Relaxed structures: Bi(0001) on Sc2O3(110) (bixbyite structure)

The metal film is strained to fit the substrate, and the learned potential PET-MAD placed it. DFT then relaxed the substrate's upper half and the film's two nearest planes, with the rest of the film rigid.

The strained film alone (48 Bi atoms), relaxed in r2SCAN+rVV10:
48
Lattice="8.4983 0 0 2.8328 16.0246 0 0 0 36.3728" pbc="T T F"
Bi 0.939 3.566 20.692
Bi 5.186 3.575 20.689
Bi 2.708 7.578 20.686
Bi 6.959 7.58 20.694
Bi 4.476 11.585 20.689
Bi 8.717 11.585 20.689
Bi 6.246 15.592 20.694
Bi 10.495 15.595 20.694
Bi 3.104 2.176 22.338
Bi 7.344 2.18 22.336
Bi 4.874 6.18 22.331
Bi 9.125 6.181 22.332
Bi 2.39 10.185 22.329
Bi 6.64 10.19 22.338
Bi 4.16 14.192 22.333
Bi 8.412 14.192 22.335
Bi 0.967 0.607 24.887
Bi 5.216 0.607 24.887
Bi 2.738 4.613 24.887
Bi 6.987 4.613 24.887
Bi 4.508 8.619 24.887
Bi 8.757 8.619 24.887
Bi 6.279 12.625 24.887
Bi 10.528 12.625 24.887
Bi 0.731 3.277 26.5
Bi 4.98 3.277 26.5
Bi 2.502 7.283 26.5
Bi 6.751 7.283 26.5
Bi 4.272 11.29 26.5
Bi 8.521 11.29 26.5
Bi 6.043 15.296 26.5
Bi 10.292 15.296 26.5
Bi 2.974 1.942 28.898
Bi 7.223 1.942 28.898
Bi 4.744 5.948 28.898
Bi 8.993 5.948 28.898
Bi 2.265 9.954 28.898
Bi 6.515 9.954 28.898
Bi 4.036 13.96 28.898
Bi 8.285 13.96 28.898
Bi 0.967 0.607 30.511
Bi 5.216 0.607 30.511
Bi 2.738 4.613 30.511
Bi 6.987 4.613 30.511
Bi 4.508 8.619 30.511
Bi 8.757 8.619 30.511
Bi 6.279 12.625 30.511
Bi 10.528 12.625 30.511

The substrate's slab alone (96 O and 64 Sc atoms), relaxed in r2SCAN+rVV10:
160
Lattice="8.4983 0 0 2.8328 16.0246 0 0 0 36.3728" pbc="T T F"
O 5.356 1.201 5.5
O 4.779 6.732 5.508
O 2.523 9.213 5.5
O 10.444 14.744 5.508
Sc 1.056 5.086 5.617
O 8.932 7.026 5.58
Sc 6.721 13.098 5.617
O 6.099 15.039 5.58
O 2.112 3.327 5.669
O 7.778 11.339 5.669
Sc 4.031 2.662 5.793
O 7.66 4.728 5.83
Sc 6.845 6.725 5.796
Sc 9.697 10.675 5.793
O 4.827 12.741 5.83
Sc 4.013 14.737 5.796
O 0.856 0.672 5.874
O 6.522 8.684 5.874
Sc 7.277 0.722 5.96
Sc 4.444 8.734 5.96
O 4.845 3.979 7
Sc 1.595 7.855 7.01
O 10.511 11.991 7
Sc 7.261 15.867 7.01
Sc 1.361 2.012 7.245
O 2.139 5.746 7.156
Sc 7.027 10.024 7.245
O 7.804 13.758 7.156
O 7.809 2.316 7.304
Sc 4.238 5.977 7.326
O 4.976 10.328 7.304
Sc 9.903 13.989 7.326
O 3.474 1.665 7.42
O 9.14 9.677 7.42
Sc 6.873 4.112 7.621
Sc 4.04 12.124 7.621
O 6.303 6.198 7.683
O 3.655 7.965 7.674
O 3.47 14.211 7.683
O 9.321 15.977 7.674
O 0.818 0.731 8.933
Sc 4.021 3.147 8.887
O 9.319 7.304 8.915
O 6.483 8.743 8.933
Sc 9.687 11.159 8.887
O 6.487 15.316 8.915
O 1.894 3.238 8.996
O 7.559 11.25 8.996
Sc 7.296 1.279 9.107
Sc 1.614 5.287 9.134
Sc 4.463 9.291 9.107
Sc 7.28 13.3 9.134
O 8.089 4.862 9.195
O 5.256 12.874 9.195
O 6.062 3.002 9.269
O 3.776 5.174 9.267
O 3.229 11.015 9.269
O 9.441 13.187 9.267
Sc 7.292 6.878 9.362
Sc 4.459 14.89 9.362
O 6.336 0.096 10.507
O 3.503 8.108 10.507
Sc 1.61 1.864 10.559
O 3.761 2.042 10.587
Sc 7.275 9.876 10.559
O 9.427 10.054 10.587
Sc 7.076 4.009 10.836
O 6.078 5.863 10.77
Sc 1.416 8.01 10.808
Sc 4.243 12.021 10.836
O 3.245 13.876 10.77
Sc 7.081 16.023 10.808
O 8.086 2.149 10.91
O 5.253 10.161 10.91
O 1.897 5.97 11.083
Sc 4.046 6.153 11.085
O 7.563 13.982 11.083
Sc 9.712 14.165 11.085
O 7.829 7.912 11.157
O 4.996 15.925 11.157
Sc 6.876 1.147 12.319
Sc 4.043 9.16 12.319
O 1.894 2.821 12.402
O 8.089 4.99 12.41
O 7.56 10.833 12.402
O 5.256 13.002 12.41
O 6.07 3.14 12.473
O 3.237 11.152 12.473
Sc 4.039 2.721 12.59
Sc 6.878 6.715 12.57
Sc 9.705 10.733 12.59
Sc 4.045 14.728 12.57
O 4.844 0.722 12.72
O 3.76 4.774 12.662
O 4.843 7.283 12.732
O 2.011 8.734 12.72
O 9.425 12.787 12.662
O 10.509 15.296 12.732
Sc 1.614 4.873 12.848
Sc 7.28 12.886 12.848
O 7.821 1.776 14.045
O 7.697 7.995 13.977
O 4.988 9.788 14.045
O 4.864 16.008 13.977
Sc 7.284 3.85 14.051
Sc 4.451 11.862 14.051
Sc 1.414 2.002 14.259
Sc 4.239 6.008 14.293
O 2.166 6.34 14.259
Sc 7.079 10.014 14.259
Sc 9.905 14.021 14.293
O 7.831 14.352 14.259
O 6.326 5.66 14.366
O 3.494 13.672 14.366
Sc 4.029 0.152 14.513
Sc 9.694 8.164 14.513
O 3.49 2.231 14.574
O 9.155 10.243 14.574
O 0.822 4.009 14.651
O 6.487 12.021 14.651
Sc 6.846 7.106 15.805
Sc 4.013 15.118 15.805
O 6.454 3.248 15.867
O 3.641 4.715 15.919
O 4.737 7.242 15.9
O 3.621 11.261 15.867
O 9.306 12.728 15.919
O 10.403 15.254 15.9
O 0.93 1.198 16.133
Sc 7.281 1.267 16.063
Sc 1.636 5.294 16.142
O 6.595 9.21 16.133
Sc 4.449 9.279 16.063
Sc 7.302 13.306 16.142
O 5.215 0.88 16.156
O 8.916 7.011 16.218
O 2.382 8.893 16.156
O 6.083 15.023 16.218
Sc 4.385 2.84 16.459
Sc 10.05 10.852 16.459
O 9.204 4.085 17.477
Sc 4.487 5.781 17.463
O 6.58 5.99 17.459
O 6.372 12.097 17.477
Sc 10.152 13.793 17.463
O 3.748 14.003 17.459
Sc 7.033 3.984 17.646
Sc 9.903 7.987 17.61
Sc 4.2 11.996 17.646
Sc 7.07 15.999 17.61
O 3.154 1.708 17.816
Sc 1.152 2.216 17.805
O 2.604 6.429 17.837
O 8.82 9.72 17.816
Sc 6.817 10.229 17.805
O 8.27 14.441 17.837
O 7.653 1.958 17.983
O 4.82 9.97 17.983
O 5.056 3.921 18.064
O 2.224 11.934 18.064

The strained film alone (48 Bi atoms), relaxed in r2SCAN+rVV10:
48
Lattice="8.4983 0 0 2.8328 16.0246 0 0 0 36.3728" pbc="T T F"
Bi 1.091 3.674 20.045
Bi 5.34 3.674 20.045
Bi 2.862 7.68 20.045
Bi 7.111 7.68 20.045
Bi 4.632 11.686 20.045
Bi 8.881 11.686 20.045
Bi 6.403 15.692 20.045
Bi 10.652 15.692 20.045
Bi 3.256 2.274 21.688
Bi 7.505 2.274 21.688
Bi 5.026 6.28 21.688
Bi 9.275 6.28 21.688
Bi 2.548 10.287 21.688
Bi 6.797 10.287 21.688
Bi 4.318 14.293 21.688
Bi 8.567 14.293 21.688
Bi 1.079 0.664 24.297
Bi 5.328 0.664 24.297
Bi 2.85 4.671 24.297
Bi 7.099 4.671 24.297
Bi 4.62 8.677 24.297
Bi 8.869 8.677 24.297
Bi 6.391 12.683 24.297
Bi 10.64 12.683 24.297
Bi 0.843 3.335 25.909
Bi 5.092 3.335 25.909
Bi 2.614 7.341 25.909
Bi 6.863 7.341 25.909
Bi 4.384 11.348 25.909
Bi 8.633 11.348 25.909
Bi 6.155 15.354 25.909
Bi 10.404 15.354 25.909
Bi 3.086 2 28.308
Bi 7.335 2 28.308
Bi 4.856 6.006 28.308
Bi 9.106 6.006 28.308
Bi 2.378 10.012 28.308
Bi 6.627 10.012 28.308
Bi 4.148 14.018 28.308
Bi 8.397 14.018 28.308
Bi 1.079 0.664 29.921
Bi 5.328 0.664 29.921
Bi 2.85 4.671 29.921
Bi 7.099 4.671 29.921
Bi 4.62 8.677 29.921
Bi 8.869 8.677 29.921
Bi 6.391 12.683 29.921
Bi 10.64 12.683 29.921
